Relaxed structures: Fm-3m NaF(100) on P21/c TaON(100)

5 cells of NaF(100) on 2 of TaON(100), with [031] along [011]; the film is strained by +1.8% and −1.0% in the plane and +0.1% along its normal. The learned potential PET-MAD placed the film on the substrate, for up to three pairs of terminations. DFT then relaxed up to 6 Å on each side of the interface, with the rest of the substrate held and the rest of the film rigid, and the same atoms of each slab alone.

The interface (40 F, 32 N, 40 Na, 32 O and 32 Ta atoms), relaxed in r2SCAN+rVV10:
176
Lattice="5.0313 5.1739 0 -5.0313 5.1739 0 0 0 50.4" pbc="T T F"
O 1.349 2.797 6.564
O -3.862 5.383 6.565
O 1.169 5.383 6.565
O 1.348 7.971 6.564
Ta 0.358 3.987 7.71
Ta -2.874 6.575 7.707
Ta 2.157 6.575 7.707
Ta 0.358 9.161 7.71
N -1.252 2.757 8.3
N -1.264 5.346 8.298
N 3.767 5.346 8.298
N -1.252 7.931 8.3
N 1.22 2.645 9.053
N -3.737 5.233 9.052
N 1.295 5.233 9.052
N 1.22 7.819 9.053
Ta -0.277 1.399 9.667
Ta -2.238 3.986 9.665
Ta 2.793 3.986 9.665
Ta -0.277 6.573 9.667
O -1.636 2.288 10.792
O -0.88 4.875 10.791
O 4.152 4.875 10.791
O -1.636 7.462 10.792
O 0.858 1.373 11.445
O -3.372 3.96 11.444
O 1.659 3.96 11.444
O 0.857 6.547 11.445
Ta 0.225 4.829 12.549
Ta -2.74 7.416 12.549
Ta 2.291 7.416 12.549
Ta 0.225 10.003 12.549
N -1.226 3.582 13.28
N -1.29 6.169 13.28
N 3.742 6.169 13.28
N -1.226 8.756 13.28
N 1.226 3.473 13.839
N -3.742 6.06 13.839
N 1.29 6.06 13.839
N 1.226 8.647 13.839
Ta -0.225 2.226 14.571
Ta -2.291 4.813 14.571
Ta 2.74 4.813 14.571
Ta -0.225 7.4 14.571
O -1.652 3.083 15.695
O -0.864 5.67 15.695
O 4.168 5.67 15.695
O -1.652 8.257 15.695
O 0.864 2.208 16.313
O -3.379 4.795 16.313
O 1.652 4.795 16.313
O 0.864 7.382 16.313
Ta 0.225 0.478 17.437
Ta -2.74 3.065 17.437
Ta 2.291 3.065 17.437
Ta 0.225 5.652 17.437
N -1.29 1.818 18.168
N -1.226 4.405 18.168
N 3.805 4.405 18.168
N -1.29 6.992 18.168
N 1.29 1.709 18.727
N -3.805 4.296 18.727
N 1.226 4.296 18.727
N 1.29 6.883 18.727
Ta -0.225 3.049 19.459
Ta -2.291 5.636 19.459
Ta 2.74 5.636 19.459
Ta -0.225 8.223 19.459
O -0.849 1.316 20.569
O -1.665 3.907 20.566
O 3.381 3.91 20.581
O -0.858 6.5 20.574
O 0.889 3.026 21.211
O -3.398 5.604 21.2
O 1.661 5.617 21.221
O 0.871 8.193 21.208
Ta 0.262 1.304 22.326
Ta -2.8 3.896 22.331
Ta 2.283 3.891 22.342
Ta 0.262 6.487 22.33
N -1.295 2.652 22.927
N -1.229 5.232 22.931
N 3.831 5.231 23.006
N -1.254 7.837 23.005
N 1.276 2.557 23.68
N 1.235 5.137 23.686
N -3.784 5.152 23.681
N 1.276 7.72 23.698
Ta -0.347 3.925 24.252
Ta -2.179 6.516 24.263
Ta 2.851 6.517 24.262
Ta -0.32 9.126 24.457
O -1.102 2.458 25.411
O -1.325 5.066 25.442
O 3.516 5.085 25.48
O -1.33 7.667 25.498
F 0.748 9.175 26.181
Na -0.947 1.511 27.554
Na 3.082 3.395 27.551
Na -2.635 5.502 27.602
F 1.149 2.289 27.689
Na 0.093 4.494 27.828
Na 1.213 7.498 27.764
F 2.141 5.478 27.858
F -1.918 3.461 28.006
F -0.767 6.606 28.007
F -0.792 1.316 30.031
Na 1.211 2.392 30.007
F 3.234 3.471 30.036
F 0.196 4.447 30.133
F -2.87 5.494 30.075
Na 2.193 5.516 30.083
F 1.176 7.614 30.133
Na -1.817 3.421 30.16
Na -0.832 6.54 30.155
Na 0.191 9.644 30.224
Na -0.802 1.375 32.384
F 1.208 2.396 32.374
F -1.815 3.437 32.416
Na 3.202 3.441 32.384
Na 0.209 4.467 32.398
Na -2.821 5.511 32.398
F 2.22 5.513 32.392
F -0.814 6.545 32.413
Na 1.204 7.57 32.414
F 0.192 9.646 32.433
F -0.804 1.371 34.689
Na 1.208 2.406 34.689
Na -1.81 3.441 34.689
F 3.221 3.44 34.689
F 0.202 4.475 34.689
F -2.817 5.51 34.689
Na 2.215 5.51 34.689
Na -0.804 6.545 34.689
F 1.208 7.58 34.689
Na 0.202 9.649 34.689
Na -0.804 1.371 36.965
F 1.208 2.406 36.965
F -1.81 3.441 36.965
Na 3.221 3.44 36.965
Na 0.202 4.475 36.965
Na -2.817 5.51 36.965
F 2.215 5.51 36.965
F -0.804 6.545 36.965
Na 1.208 7.58 36.965
F 0.202 9.649 36.965
F -0.804 1.371 39.241
Na 1.208 2.406 39.241
Na -1.81 3.441 39.241
F 3.221 3.44 39.241
F 0.202 4.475 39.241
F -2.817 5.51 39.241
Na 2.215 5.51 39.241
Na -0.804 6.545 39.241
F 1.208 7.58 39.241
Na 0.202 9.649 39.241
Na -0.799 1.374 41.532
F 1.215 2.409 41.526
F -1.804 3.444 41.526
Na 3.226 3.444 41.532
Na 0.207 4.479 41.532
Na -2.812 5.513 41.532
F 2.221 5.513 41.526
F -0.798 6.548 41.526
Na 1.214 7.583 41.532
F 0.208 9.653 41.526
F -0.804 1.37 43.838
Na 1.207 2.404 43.804
Na -1.811 3.439 43.804
F 3.221 3.439 43.838
F 0.202 4.474 43.838
F -2.817 5.509 43.838
Na 2.214 5.508 43.804
Na -0.805 6.543 43.804
F 1.208 7.578 43.838
Na 0.201 9.647 43.804

The strained slab of Fm-3m NaF(100) alone (40 F and 40 Na atoms), relaxed in r2SCAN+rVV10:
80
Lattice="5.0313 5.1739 0 -5.0313 5.1739 0 0 0 30.24" pbc="T T F"
Na -0.77 1.395 7.132
F 1.243 2.43 7.117
F -1.776 3.465 7.119
Na 3.255 3.463 7.134
Na 0.236 4.502 7.135
Na -2.782 5.533 7.135
F 2.249 5.535 7.118
F -0.769 6.569 7.119
Na 1.243 7.605 7.136
F 0.237 9.673 7.117
F -0.77 1.395 9.415
Na 1.242 2.43 9.413
Na -1.776 3.465 9.413
F 3.255 3.466 9.416
F 0.237 4.5 9.417
F -2.783 5.535 9.416
Na 2.249 5.534 9.413
Na -0.77 6.57 9.414
F 1.243 7.605 9.417
Na 0.236 9.675 9.411
Na -0.769 1.396 11.703
F 1.244 2.431 11.704
F -1.774 3.466 11.703
Na 3.255 3.467 11.705
Na 0.239 4.501 11.705
Na -2.782 5.536 11.704
F 2.25 5.536 11.704
F -0.769 6.57 11.703
Na 1.243 7.606 11.704
F 0.237 9.675 11.704
F -0.767 1.396 13.991
Na 1.245 2.43 13.991
Na -1.774 3.465 13.991
F 3.258 3.465 13.991
F 0.239 4.5 13.991
F -2.78 5.535 13.991
Na 2.251 5.535 13.991
Na -0.767 6.57 13.991
F 1.245 7.604 13.991
Na 0.239 9.674 13.991
Na -0.767 1.396 16.267
F 1.245 2.43 16.267
F -1.774 3.465 16.267
Na 3.258 3.465 16.267
Na 0.239 4.5 16.267
Na -2.78 5.535 16.267
F 2.251 5.535 16.267
F -0.767 6.57 16.267
Na 1.245 7.604 16.267
F 0.239 9.674 16.267
F -0.767 1.396 18.542
Na 1.245 2.43 18.542
Na -1.774 3.465 18.542
F 3.258 3.465 18.542
F 0.239 4.5 18.542
F -2.78 5.535 18.542
Na 2.251 5.535 18.542
Na -0.767 6.57 18.542
F 1.245 7.604 18.542
Na 0.239 9.674 18.542
Na -0.762 1.399 20.834
F 1.251 2.434 20.828
F -1.767 3.469 20.828
Na 3.263 3.469 20.834
Na 0.244 4.503 20.834
Na -2.775 5.538 20.834
F 2.258 5.538 20.828
F -0.761 6.573 20.828
Na 1.25 7.608 20.834
F 0.245 9.677 20.828
F -0.767 1.394 23.14
Na 1.244 2.429 23.106
Na -1.774 3.463 23.106
F 3.258 3.464 23.14
F 0.239 4.499 23.14
F -2.78 5.534 23.14
Na 2.251 5.533 23.106
Na -0.768 6.568 23.106
F 1.245 7.603 23.14
Na 0.238 9.672 23.106
